Relaxed structures from a DFT study of these cases:
- a Ga vacancy near the interface of amorphous Al2O3 on amorphous InGaZnO4
- a Ga vacancy with added H near the interface of amorphous Al2O3 on amorphous InGaZnO4

They can include metastable forms and reference structures, such as a clean host or a free molecule. Learned potentials proposed many of the starting structures, and made any amorphous part.

A periodic cell (Al52Ga19In20O158Zn20, charge -1), relaxed in r2SCAN:
269
Lattice="11 0 0 0 11 0 0 0 25.6374" pbc="T T T"
Ga 8.359 3.711 0.241
O 7.584 9.459 0.246
O 0.285 9.895 0.258
In 2.587 3.923 0.501
Zn 3.564 0.498 0.638
Zn 6.901 0.217 0.662
O 5.745 7.169 0.763
Ga 5.714 5.268 1.085
O 8.987 5.284 1.111
In 3.583 7.467 1.093
In 9.417 9.055 1.073
O 5.828 3.186 1.193
In 10.953 6.103 1.154
O 1.384 7.687 1.168
O 3.857 5.344 1.349
O 3.087 2.159 1.621
O 9.076 2.619 1.591
Zn 10.979 2.86 1.613
O 3.362 9.783 1.581
O 0.421 0.943 1.742
Zn 1.489 9.618 1.842
O 0.93 4.426 2.189
O 5.835 0.245 2.347
O 8.822 10.553 2.501
Ga 5.816 2.07 2.58
O 9.661 7.503 2.555
O 6.409 5.491 2.888
Zn 8.466 5.763 2.944
Ga 10.399 0.265 3.094
O 4.282 7.653 3.104
Ga 2.851 1.958 3.407
Zn 8.854 2.816 3.481
O 0.43 9.691 3.504
In 4.295 9.825 3.47
O 1.092 6.669 3.758
O 7.163 2.034 3.857
O 4.6 2.611 3.906
Zn 4.978 4.626 3.943
Ga 1.334 4.818 3.974
Ga 10.773 7.939 3.972
O 2.931 0.301 4.131
O 9.385 4.483 4.228
In 7.408 10.863 4.153
Zn 2.917 7.058 4.347
In 6.054 7.27 4.257
O 1.658 2.933 4.367
O 6.056 9.331 4.427
O 10.109 1.412 4.504
O 3.207 5.104 4.566
O 7.936 6.831 5.015
Zn 1.636 10.152 5.033
O 2.989 8.805 5.159
Ga 5.736 2.335 5.508
O 6.163 4.162 5.521
O 8.793 9.988 5.49
Zn 0.132 2.85 5.655
O 10.69 8.07 5.774
O 0.845 4.803 5.896
In 8.349 4.931 5.937
O 6.593 0.804 5.98
O 5.006 6.777 6.043
In 2.786 3.888 6.315
In 9.801 0.445 6.511
O 4.182 2.242 6.637
In 8.703 8.17 6.611
Zn 0.35 6.47 6.71
O 0.867 10.681 6.731
In 3.902 8.256 6.964
O 9.782 2.512 7.073
Zn 2.77 0.788 7.2
O 1.535 2.4 7.18
Zn 5.684 5.276 7.166
O 9.463 6.213 7.343
O 4.164 10.309 7.458
O 1.779 7.584 7.622
O 7.513 4.305 7.734
In 6.321 10.73 7.728
O 7.013 8.716 7.759
Ga 0.858 9.204 7.871
O 3.961 4.435 7.985
O 8.431 0.335 8.152
In 8.085 2.465 8.52
O 10.128 8.991 8.519
Ga 4.405 2.569 8.599
O 6.075 1.763 8.715
In 0.274 2.939 8.787
Zn 8.62 5.405 8.968
O 5.896 5.957 9.008
O 4.174 8.198 9.068
O 3.357 1.061 9.182
O 1.899 9.672 9.369
Ga 3.875 10.055 9.497
O 0.008 1.043 9.597
In 6.27 7.939 9.569
O 9.476 3.723 9.667
Ga 4.369 5.25 9.706
Zn 2.303 7.535 9.653
O 5.767 10.221 9.928
O 1.654 3.88 10
In 9.364 10.921 9.988
O 8.468 6.994 10.075
Ga 10.056 7.913 10.053
Zn 1.725 0.47 10.191
O 4.495 3.464 10.323
O 0.527 6.928 10.411
Zn 6.138 1.106 10.624
O 8.061 1.48 10.585
O 3.207 6.2 10.721
O 9.767 9.361 11.232
Ga 2.921 3.141 11.27
O 6.184 6.917 11.451
O 3.337 9.832 11.547
In 1.028 5.232 11.561
O 2.209 1.524 11.716
In 9.178 2.825 11.728
Zn 8.049 6.449 11.953
O 5.176 1.419 12.248
O 0.017 3.494 12.35
O 8.355 4.667 12.382
O 2.773 4.39 12.603
O 5.447 7.351 12.625
Zn 4.698 10.589 12.62
O 10.081 0.979 12.706
Zn 3.751 6.076 12.71
Ga 2.14 9.144 12.838
Ga 0.883 1.361 12.939
O 8.221 8.025 13.14
Ga 9.725 9.163 13.083
O 0.423 8.358 13.294
O 3.039 7.711 13.499
O 7.752 2.325 13.602
Ga 5.876 2.366 13.626
O 0.366 5.651 13.58
O 1.625 10.729 13.716
O 5.971 4.179 13.923
Ga 6.552 8.326 13.853
O 6.087 10.143 13.938
Al 7.87 4.197 14.005
Al 0.099 3.985 14.145
O 0.888 2.376 14.425
Al 0.532 7.059 14.565
O 9.533 10.098 14.632
In 9.326 1.243 14.761
O 9.439 3.699 14.864
O 7.556 5.698 14.988
O 3.957 5.76 15.098
Al 5.709 5.471 15.241
O 5.324 1.586 15.268
Al 3.499 7.53 15.265
O 5.676 7.544 15.294
Al 6.206 0.029 15.515
O 3.189 9.37 15.458
Al 1.821 10.502 15.457
O 10.125 7.349 15.589
O 1.851 6.825 15.678
O 3.049 3.412 15.851
O 0.683 4.282 15.982
Al 2.434 5.099 16.013
O 7.796 0.506 16.111
Al 1.426 2.515 16.141
Al 9.798 9.071 16.081
Al 8.547 6.624 16.173
O 2.229 0.936 16.335
O 8.109 8.418 16.314
Al 4.587 2.827 16.418
O 0.489 9.723 16.359
O 10.511 1.911 16.579
O 5.709 4.233 16.631
Al 9.781 3.615 16.721
O 5.595 9.852 16.672
Al 6.427 8.212 16.944
Al 3.952 9.438 17.058
O 9.013 5.213 17.18
O 3.983 7.691 17.234
O 8.015 2.953 17.254
O 6.894 6.456 17.402
Al 7.234 4.554 17.556
Al 7.88 1.272 17.723
O 2.507 5.298 17.803
O 4.3 1.996 17.924
O 2.816 10.228 18.019
O 1.561 2.616 18.064
Al 1.035 9.647 18.092
Al 2.656 1.072 18.209
Al 2.808 6.954 18.359
O 10.335 3.562 18.516
O 1.388 7.98 18.516
O 10.201 9.151 18.531
O 6.469 0.636 18.578
Al 10.858 1.823 18.634
Al 1.205 4.354 18.67
O 6.736 8.59 18.683
O 0.839 0.26 18.849
O 9.254 0.844 18.765
O 0.155 5.769 18.984
Al 9.456 5.089 19.23
Al 7.262 6.915 19.163
O 7.485 4.824 19.32
O 8.997 6.904 19.345
Al 10.742 7.487 19.265
Al 5.128 1.61 19.481
Al 6.348 10.116 19.634
Al 9.414 10.304 19.649
O 4.698 9.408 19.928
O 3.4 0.991 19.953
O 3.498 6.783 19.969
O 1.96 4.24 20.34
O 5.961 2.968 20.402
O 6.005 6.51 20.367
O 0.44 1.961 20.456
O 7.917 10.024 20.49
Al 0.909 0.234 20.737
Al 6.198 4.759 20.776
O 5.754 0.521 20.898
Al 4.897 7.866 20.868
O 2.032 9.8 20.868
Al 3.71 10.497 20.923
O 9.744 4.724 20.96
O 0.124 7.559 20.997
Al 2.968 5.525 21.071
O 10.365 10.434 21.097
Al 1.321 3.029 21.48
Al 6.589 1.877 21.733
O 4.401 4.667 21.694
Al 0.031 5.834 21.776
Al 1.676 8.185 21.799
O 6.177 8.633 21.949
O 1.787 6.275 22.139
O 3.553 8.192 22.091
Al 7.598 9.558 22.165
O 8.258 2.334 22.274
O 7.204 4.883 22.322
O 0.994 0.48 22.547
O 2.709 2.474 22.514
Al 8.901 4.201 22.452
O 0.431 3.981 22.63
O 3.912 10.945 22.726
Al 4.148 3.417 22.927
Al 10.609 10.215 22.877
O 9.091 9.053 22.998
O 5.631 2.455 23.118
O 9.803 6.003 23.06
O 7.131 0.068 23.159
Al 2.49 0.853 23.291
O 0.785 8.866 23.302
Al 4.162 7.917 23.692
Al 5.388 10.786 23.724
Al 8.449 1.338 23.771
Al 6.596 5.759 23.75
O 5.038 6.443 23.779
Al 9.276 7.464 23.794
O 9.956 0.454 24.179
O 9.319 3.693 24.224
Al 0.098 3.915 24.323
O 7.604 7.138 24.288
O 5.287 9.153 24.431
O 4.065 3.476 24.696
O 2.817 8.004 24.807
O 2.147 0.51 24.948
Al 5.725 2.657 25.025
Al 1.049 8.376 25.033
O 6.691 4.568 25.117
O 5.2 0.819 25.191
O 7.505 1.928 25.172
O 1.02 5.109 25.226
O 0.561 2.54 25.33
O 10.281 7.646 25.254
Al 6.542 8.196 25.252
Al 0.431 0.718 25.483

A periodic cell (Al52Ga19In20O158Zn20, charge -2, net moment 1 μB), relaxed in r2SCAN:
269
Lattice="11 0 0 0 11 0 0 0 25.6374" pbc="T T T"
Ga 8.37 3.732 0.246
O 7.595 9.469 0.234
O 0.301 9.904 0.265
In 2.591 3.938 0.482
Zn 6.92 0.224 0.691
Zn 3.577 0.506 0.651
O 5.752 7.179 0.77
Ga 5.716 5.274 1.092
O 8.973 5.311 1.122
In 3.587 7.479 1.105
In 9.421 9.07 1.079
O 5.836 3.196 1.19
In 10.94 6.126 1.158
O 1.388 7.696 1.168
O 3.858 5.356 1.332
O 3.068 2.178 1.604
O 9.079 2.651 1.604
Zn 10.985 2.879 1.627
O 3.346 9.785 1.577
O 0.402 0.958 1.745
Zn 1.474 9.613 1.882
O 0.907 4.471 2.182
O 5.799 0.262 2.334
O 8.791 10.576 2.49
Ga 5.794 2.086 2.584
O 9.628 7.528 2.569
O 6.385 5.508 2.897
Zn 8.44 5.782 2.965
Ga 10.37 0.282 3.094
O 4.234 7.668 3.128
Ga 2.815 1.997 3.396
Zn 8.81 2.847 3.49
O 0.395 9.711 3.531
In 4.261 9.85 3.476
O 1.045 6.726 3.766
O 7.138 2.029 3.863
O 4.564 2.641 3.876
Zn 4.945 4.651 3.973
Ga 1.313 4.873 3.964
Ga 10.705 7.973 4.018
O 2.865 0.318 4.072
In 7.366 10.873 4.169
O 1.61 2.985 4.323
O 9.303 4.507 4.276
In 6.003 7.277 4.287
Zn 2.857 7.118 4.382
O 6.022 9.334 4.401
O 10.062 1.427 4.497
O 3.169 5.166 4.559
O 7.873 6.864 5.062
Zn 1.61 10.227 5.081
O 2.962 8.86 5.2
Ga 5.664 2.358 5.51
O 6.122 4.175 5.519
O 8.724 10.002 5.515
Zn 0.04 2.906 5.589
O 10.578 8.063 5.815
O 6.421 0.761 5.946
O 0.776 4.85 5.873
In 8.216 4.941 5.98
O 4.996 6.859 6.119
In 2.712 3.948 6.321
In 9.732 0.482 6.52
O 4.088 2.278 6.572
Zn 0.201 6.462 6.739
In 8.587 8.205 6.691
O 0.739 10.666 6.74
O 9.635 2.586 7.007
In 3.85 8.314 7.02
O 1.384 2.429 7.08
Zn 2.692 0.916 7.326
Zn 5.59 5.431 7.351
O 9.328 6.232 7.419
O 1.696 7.58 7.641
O 3.961 10.372 7.614
O 7.344 4.353 7.785
In 6.182 10.788 7.769
O 3.917 4.564 7.897
O 6.929 8.78 7.913
Ga 0.776 9.21 7.915
O 8.351 0.363 8.141
In 8.025 2.503 8.527
Ga 4.429 2.836 8.471
O 6.01 1.856 8.609
O 10.048 8.966 8.578
In 0.14 2.997 8.696
Zn 8.377 5.483 9.053
O 4.074 8.08 9.134
O 3.133 1.655 9.201
O 6.039 6.111 9.209
O 1.808 9.834 9.328
Zn 2.318 7.095 9.486
O 10.859 1.119 9.564
Ga 3.709 9.871 9.623
O 9.376 3.772 9.656
O 5.539 10.403 9.847
O 1.519 3.988 9.861
In 6.267 8.115 9.859
In 9.276 10.895 9.985
Zn 1.616 0.571 10.112
Ga 9.997 7.873 10.12
O 4.663 3.495 10.311
O 8.379 7.011 10.274
O 0.506 6.883 10.363
Zn 5.968 1.336 10.542
Ga 4.972 5.321 10.468
O 7.973 1.474 10.575
Ga 2.88 3.056 10.815
O 3.245 6.055 10.801
O 9.788 9.361 11.261
In 0.92 5.189 11.527
O 3.318 9.86 11.505
O 2.145 1.58 11.632
In 9.183 2.759 11.706
O 6.113 8.682 11.873
O 5.731 5.914 12.034
Zn 7.682 6.29 12.057
O 5.194 1.292 12.267
O 10.993 3.501 12.347
O 2.836 4.386 12.258
Zn 5.114 10.328 12.284
O 8.36 4.553 12.417
O 10.147 0.985 12.719
Ga 2.262 9.122 12.827
Zn 3.946 5.984 12.861
Ga 0.958 1.31 12.951
Ga 9.785 8.987 13.079
O 8.364 7.774 13.261
O 0.554 8.28 13.277
O 3.322 7.747 13.425
O 7.812 2.186 13.647
O 0.547 5.581 13.607
Ga 5.929 2.161 13.658
Ga 6.662 8.441 13.651
O 1.67 10.691 13.717
Al 7.901 4.047 14.032
O 6.325 10.226 14.018
Al 0.13 3.94 14.141
O 6.028 3.958 14.052
O 1.019 2.397 14.392
Al 0.636 7.013 14.565
O 9.613 10.003 14.584
In 9.372 1.139 14.748
O 9.499 3.644 14.874
O 7.603 5.566 15.018
O 4.051 5.706 15.013
O 5.758 7.555 15.104
Al 5.788 5.348 15.214
Al 3.678 7.532 15.196
O 5.405 1.52 15.366
O 3.246 9.341 15.459
Al 1.884 10.472 15.451
O 2.002 6.819 15.619
O 10.227 7.286 15.584
Al 6.32 10.993 15.584
O 3.117 3.396 15.847
O 0.742 4.265 15.998
Al 2.501 5.082 15.998
Al 9.869 9.015 16.046
Al 1.487 2.495 16.134
Al 8.616 6.573 16.116
O 7.926 0.431 16.186
O 2.278 0.91 16.339
O 8.204 8.354 16.321
Al 4.651 2.791 16.43
O 0.541 9.698 16.36
O 10.587 1.882 16.57
Al 9.835 3.582 16.715
O 5.728 4.216 16.689
O 5.662 9.806 16.694
Al 6.494 8.174 16.883
Al 4.014 9.407 17.047
O 9.072 5.193 17.181
O 4.103 7.652 17.199
O 8.068 2.935 17.251
O 6.925 6.433 17.371
Al 7.284 4.542 17.54
Al 7.955 1.262 17.749
O 2.569 5.289 17.786
O 4.335 1.978 17.943
O 2.883 10.195 18.02
O 1.621 2.602 18.062
Al 1.095 9.625 18.092
Al 2.706 1.045 18.21
Al 2.895 6.941 18.328
O 10.389 3.541 18.512
O 1.459 7.95 18.487
O 6.523 0.631 18.58
Al 10.925 1.806 18.628
Al 1.258 4.341 18.648
O 6.798 8.572 18.65
O 10.281 9.138 18.567
O 0.911 0.246 18.848
O 9.322 0.837 18.796
O 0.208 5.751 18.979
Al 7.312 6.904 19.13
Al 9.505 5.076 19.212
O 7.532 4.812 19.307
O 9.049 6.889 19.332
Al 10.8 7.469 19.253
Al 5.171 1.595 19.487
Al 6.401 10.091 19.598
Al 9.465 10.286 19.659
O 4.758 9.39 19.933
O 3.443 0.969 19.963
O 3.553 6.773 19.954
O 2.002 4.232 20.331
O 6.059 6.504 20.35
O 6.004 2.959 20.405
O 0.493 1.947 20.454
O 7.956 10.005 20.485
Al 0.961 0.222 20.738
Al 6.248 4.753 20.758
O 5.797 0.508 20.899
Al 4.95 7.849 20.871
O 2.078 9.784 20.87
Al 3.762 10.479 20.927
O 9.78 4.718 20.954
O 0.171 7.55 20.987
Al 3.008 5.521 21.055
O 10.41 10.431 21.105
Al 1.357 3.03 21.475
Al 6.62 1.868 21.738
O 4.44 4.666 21.685
Al 0.065 5.831 21.768
Al 1.713 8.177 21.8
O 6.22 8.605 21.966
O 1.827 6.264 22.131
O 3.593 8.18 22.088
Al 7.625 9.555 22.163
O 8.288 2.331 22.283
O 7.237 4.884 22.318
Al 8.931 4.201 22.447
O 1.035 0.469 22.549
O 2.743 2.473 22.51
O 0.458 3.974 22.629
O 3.945 10.94 22.731
Al 4.181 3.42 22.92
Al 10.644 10.217 22.881
O 9.836 6.014 23.05
O 9.119 9.058 22.998
O 5.66 2.454 23.119
O 7.155 0.066 23.162
Al 2.525 0.854 23.295
O 0.812 8.859 23.303
Al 6.621 5.758 23.746
Al 4.184 7.912 23.697
Al 5.415 10.787 23.738
Al 8.468 1.332 23.779
O 5.063 6.44 23.782
Al 9.298 7.468 23.793
O 9.983 0.46 24.178
O 9.336 3.716 24.228
Al 0.114 3.925 24.323
O 7.628 7.135 24.293
O 5.304 9.151 24.434
O 4.085 3.483 24.688
O 2.834 8.001 24.808
O 2.166 0.523 24.951
Al 5.744 2.661 25.027
Al 1.067 8.384 25.041
O 6.705 4.571 25.115
O 5.215 0.825 25.195
O 7.526 1.93 25.177
O 1.024 5.129 25.221
O 0.573 2.554 25.336
O 10.291 7.66 25.257
Al 6.558 8.194 25.254
Al 0.45 0.729 25.492

A periodic cell (Al52Ga19In20O158Zn20, charge -2, net moment 1 μB), relaxed in r2SCAN:
269
Lattice="11 0 0 0 11 0 0 0 25.6374" pbc="T T T"
Ga 8.37 3.717 0.237
O 7.578 9.447 0.239
O 0.289 9.888 0.265
In 2.595 3.923 0.488
Zn 3.567 0.493 0.648
Zn 6.902 0.204 0.681
O 5.766 7.168 0.799
Ga 5.718 5.263 1.096
O 8.981 5.289 1.132
In 3.598 7.468 1.094
In 9.409 9.05 1.064
O 5.824 3.186 1.199
In 10.945 6.106 1.155
O 1.388 7.678 1.173
O 3.858 5.344 1.347
O 3.075 2.162 1.624
O 9.081 2.633 1.599
Zn 10.984 2.864 1.605
O 3.342 9.781 1.602
O 0.409 0.944 1.739
Zn 1.467 9.598 1.863
O 0.917 4.44 2.189
O 5.811 0.25 2.361
O 8.786 10.564 2.48
Ga 5.795 2.079 2.593
O 9.61 7.518 2.574
O 6.389 5.486 2.917
Zn 8.441 5.769 2.962
Ga 10.361 0.277 3.074
O 4.251 7.642 3.124
Ga 2.817 1.976 3.41
Zn 8.819 2.844 3.478
O 0.379 9.696 3.512
In 4.252 9.824 3.499
O 1.013 6.687 3.765
O 7.145 2.04 3.865
O 4.567 2.63 3.906
Zn 4.954 4.639 3.981
Ga 1.298 4.839 3.972
Ga 10.694 7.96 4.011
O 2.886 0.315 4.133
In 7.353 10.861 4.134
O 9.334 4.497 4.271
Zn 2.838 7.083 4.319
In 6.007 7.259 4.306
O 1.623 2.958 4.363
O 6.016 9.318 4.43
O 10.075 1.423 4.488
O 3.17 5.139 4.577
Zn 1.587 10.179 5.04
O 7.879 6.835 5.084
O 2.925 8.808 5.154
Ga 5.66 2.356 5.531
O 8.704 9.992 5.503
Zn 0.056 2.894 5.623
O 6.126 4.165 5.566
O 10.599 8.081 5.817
O 6.439 0.771 5.929
O 0.792 4.834 5.888
In 8.295 4.924 5.996
O 4.985 6.802 6.132
In 2.721 3.94 6.33
In 9.705 0.493 6.479
O 4.079 2.286 6.624
Zn 0.252 6.463 6.747
In 8.6 8.187 6.685
O 0.743 10.689 6.708
O 9.646 2.593 7.01
In 3.788 8.248 6.997
O 1.425 2.441 7.143
Zn 2.636 0.81 7.19
Zn 5.683 5.376 7.294
O 9.394 6.215 7.417
O 4.001 10.309 7.426
O 1.683 7.583 7.621
In 6.227 10.73 7.691
O 7.397 4.408 7.821
Ga 0.705 9.185 7.825
O 6.931 8.712 7.876
O 3.934 4.513 7.982
O 8.353 0.374 8.112
In 8.028 2.515 8.535
O 9.985 8.962 8.538
O 6.025 1.867 8.641
Ga 4.333 2.586 8.561
In 0.188 2.958 8.761
O 3.202 1.143 9.123
Zn 8.522 5.451 9.073
O 4.034 8.203 9.12
O 5.833 6.061 9.281
O 1.745 9.688 9.303
Ga 3.737 10.114 9.464
O 10.918 1.06 9.562
O 9.433 3.746 9.66
Ga 4.285 5.247 9.727
Zn 2.195 7.627 9.691
O 5.599 10.411 9.72
In 6.174 8.084 9.805
O 1.572 3.97 9.932
In 9.289 10.888 9.944
Ga 9.897 7.899 10.113
Zn 1.612 0.439 10.209
O 4.403 3.458 10.296
O 8.318 6.962 10.261
O 0.435 6.949 10.351
O 8.03 1.475 10.548
Zn 6.08 1.184 10.553
O 3.142 6.221 10.787
Ga 2.785 3.14 11.139
O 9.752 9.377 11.247
O 3.236 9.923 11.416
In 0.856 5.285 11.525
O 2.145 1.556 11.671
In 9.208 2.732 11.748
O 6.055 8.722 11.748
Zn 7.754 6.292 12.139
O 5.204 1.27 12.216
O 0.027 3.533 12.318
Zn 5.029 10.295 12.324
O 8.34 4.523 12.384
O 2.805 4.559 12.379
O 10.163 0.982 12.717
Zn 4.028 6.152 12.697
Ga 2.251 9.167 12.822
Ga 0.955 1.278 13.006
O 5.935 6.36 13.049
Ga 9.743 9.019 13.089
O 8.331 7.843 13.237
O 0.541 8.316 13.251
O 3.37 7.852 13.408
Ga 5.941 2.13 13.625
O 7.832 2.151 13.601
O 0.428 5.636 13.579
Ga 6.474 8.233 13.555
O 1.691 10.703 13.75
O 6.047 3.919 13.961
Al 7.899 4.029 14.028
O 6.186 10.091 13.994
Al 0.137 3.97 14.139
O 1.051 2.437 14.369
Al 0.605 7.05 14.558
O 9.64 10.04 14.596
In 9.359 1.151 14.774
O 9.504 3.61 14.842
Al 5.799 5.524 14.856
O 7.652 5.554 15.011
O 4.015 5.734 14.974
Al 3.682 7.543 15.216
O 5.385 1.501 15.313
O 5.716 7.595 15.262
O 3.25 9.351 15.488
Al 1.895 10.471 15.49
Al 6.266 10.941 15.529
O 1.984 6.847 15.58
O 10.212 7.321 15.585
O 3.119 3.412 15.834
O 0.742 4.288 15.956
Al 2.535 5.111 15.967
O 7.866 0.436 16.148
Al 1.504 2.528 16.12
Al 8.601 6.599 16.132
Al 9.86 9.04 16.061
O 2.273 0.934 16.331
O 8.208 8.394 16.34
Al 4.686 2.845 16.379
O 0.538 9.71 16.376
O 10.59 1.893 16.551
O 5.744 4.257 16.575
Al 9.827 3.593 16.701
O 5.648 9.84 16.748
Al 6.497 8.195 16.888
Al 4.007 9.404 17.083
O 8.07 2.951 17.213
O 9.099 5.208 17.176
O 4.047 7.661 17.245
O 6.983 6.466 17.378
Al 7.25 4.58 17.457
Al 7.929 1.276 17.712
O 2.53 5.304 17.768
O 4.353 2.012 17.904
O 2.864 10.221 18.023
O 1.617 2.613 18.052
Al 1.082 9.636 18.105
Al 2.722 1.078 18.182
Al 2.861 6.94 18.344
O 10.395 3.549 18.495
O 1.433 7.961 18.512
O 6.526 0.659 18.597
Al 10.918 1.81 18.611
O 10.259 9.147 18.569
Al 1.253 4.345 18.653
O 6.793 8.583 18.667
O 9.303 0.846 18.762
O 0.885 0.252 18.854
O 0.21 5.752 19.051
Al 7.313 6.911 19.124
Al 9.484 5.072 19.192
O 7.513 4.81 19.267
Al 10.779 7.483 19.265
O 9.045 6.888 19.352
Al 5.17 1.626 19.458
Al 6.391 10.106 19.584
Al 9.444 10.305 19.649
O 3.446 1.005 19.935
O 4.75 9.401 19.937
O 3.544 6.768 19.961
O 2.021 4.216 20.327
O 5.991 2.973 20.411
O 6.061 6.512 20.354
O 0.481 1.954 20.451
O 7.937 10.026 20.493
Al 0.944 0.229 20.733
Al 6.265 4.761 20.732
O 5.762 0.52 20.904
O 9.75 4.703 20.941
Al 4.936 7.852 20.862
O 2.088 9.811 20.882
Al 3.776 10.527 20.911
O 0.146 7.588 20.999
Al 3.001 5.518 21.062
O 10.392 10.44 21.1
Al 1.355 3.027 21.468
Al 6.601 1.878 21.731
O 4.431 4.679 21.715
Al 0.038 5.843 21.719
Al 1.707 8.184 21.791
O 6.195 8.604 21.991
O 1.795 6.26 22.109
O 3.579 8.152 22.092
Al 7.61 9.547 22.16
O 8.272 2.32 22.29
O 7.231 4.875 22.316
Al 8.93 4.192 22.442
O 2.734 2.464 22.517
O 1.011 0.473 22.555
O 0.44 3.957 22.619
O 3.935 10.937 22.736
Al 4.172 3.414 22.922
Al 10.63 10.21 22.871
O 9.833 6.008 23.031
O 9.108 9.05 22.997
O 5.65 2.446 23.128
O 7.143 0.047 23.176
Al 2.509 0.843 23.292
O 0.807 8.862 23.306
Al 6.62 5.745 23.744
Al 4.18 7.911 23.694
Al 5.404 10.775 23.739
Al 8.448 1.309 23.776
O 5.074 6.452 23.839
Al 9.297 7.456 23.78
O 9.967 0.446 24.186
O 9.334 3.721 24.231
Al 0.115 3.916 24.31
O 7.633 7.118 24.297
O 5.285 9.148 24.456
O 4.08 3.473 24.696
O 2.829 7.995 24.813
O 2.158 0.505 24.953
Al 5.739 2.651 25.029
Al 1.06 8.371 25.033
O 6.703 4.559 25.123
O 5.21 0.813 25.207
O 7.52 1.921 25.181
O 1.027 5.109 25.227
Al 6.545 8.168 25.245
O 0.57 2.54 25.327
O 10.29 7.639 25.253
Al 0.437 0.714 25.476
